Computed properties of SrZn7O8 (P3m1)

SrZn7O8 was modelled from CaZn7O8 (P3m1; itself a constructed crystal) by replacing Ca by Sr.

r2SCAN: meta-GGA DFT (VASP), gave the structure
HSE06: hybrid DFT (VASP), at the r2SCAN geometry
PBEsol: plane-wave DFT (VASP), relaxed for itself
MACE-MPA-0+D3(BJ): machine-learned potential, relaxed for itself

Computing times, on virtual CPUs of a shared Intel Xeon server
Method | k-points | One run
r2SCAN (VASP) | 5×5×5 | 4.6 min on 4 CPUs
PBEsol (VASP) | 5×5×5 | 4.9 min on 1 CPU
MS0 (VASP) | 5×5×5 | 11 min on 2 CPUs
r2SCAN+rVV10 (VASP) | 5×5×5 | 14 min on 2 CPUs
HSE06 (VASP) | 3×3×3 | 8 min on 16 CPUs
MACE-MPA-0+D3(BJ) | n/a | under 1 s on 1 CPU
One run is the wall time to compute the 16-atom cell from scratch, at fixed geometry with those k-points, plus any analysis of its bands, orbitals and charges, which differs between methods. Semilocal runs correct the energies, forces and stresses of HSE06 (VASP) for a coarse k-mesh, and a single run's time leaves them out.

The HSE06 k-mesh is coarse, which can put its gap about 0.05 eV off.

Property | Method and value
Band gap (eV) | r2SCAN gives 1.42, HSE06 gives 2.64, PBEsol gives 0.91
Formation energy (eV/atom) | r2SCAN gives −1.768, PBEsol gives −1.604, MACE-MPA-0+D3(BJ) gives −1.700
Volume per atom (Å³) | r2SCAN gives 12.82, PBEsol gives 12.75, MACE-MPA-0+D3(BJ) gives 13.10
Bulk modulus (GPa) | MACE-MPA-0+D3(BJ) gives 119
Harmonic-mean electron mass (m_e) | r2SCAN gives 0.213, PBEsol gives 0.164
Harmonic-mean hole mass (m_e) | r2SCAN gives 0.77, PBEsol gives 0.55

In r2SCAN the gap is direct; the valence edge is mainly O p and Zn d; the conduction edge is mainly Zn s and O s.

At 0 K, MACE-MPA-0+D3(BJ) finds no imaginary vibration in a supercell of 32 atoms.

Trigonal, P3m1 (No. 156), with a = 6.669 Å, c = 5.324 Å
O 1a (0, 0, 0.458), 1b (1/3, 2/3, 0.874), 3d (0.0035, 0.5018, 0.369), 3d (0.3747, 0.1874, 0.864)
Sr 1a (0, 0, 0.004)
Zn 1b (1/3, 2/3, 0.493), 3d (0.5002, 0.0004, 0.992), 3d (0.3469, 0.1735, 0.500)

Sr has 4 O at 2.29 to 2.41 Å; Zn has 4 O at 1.94 to 2.03 Å.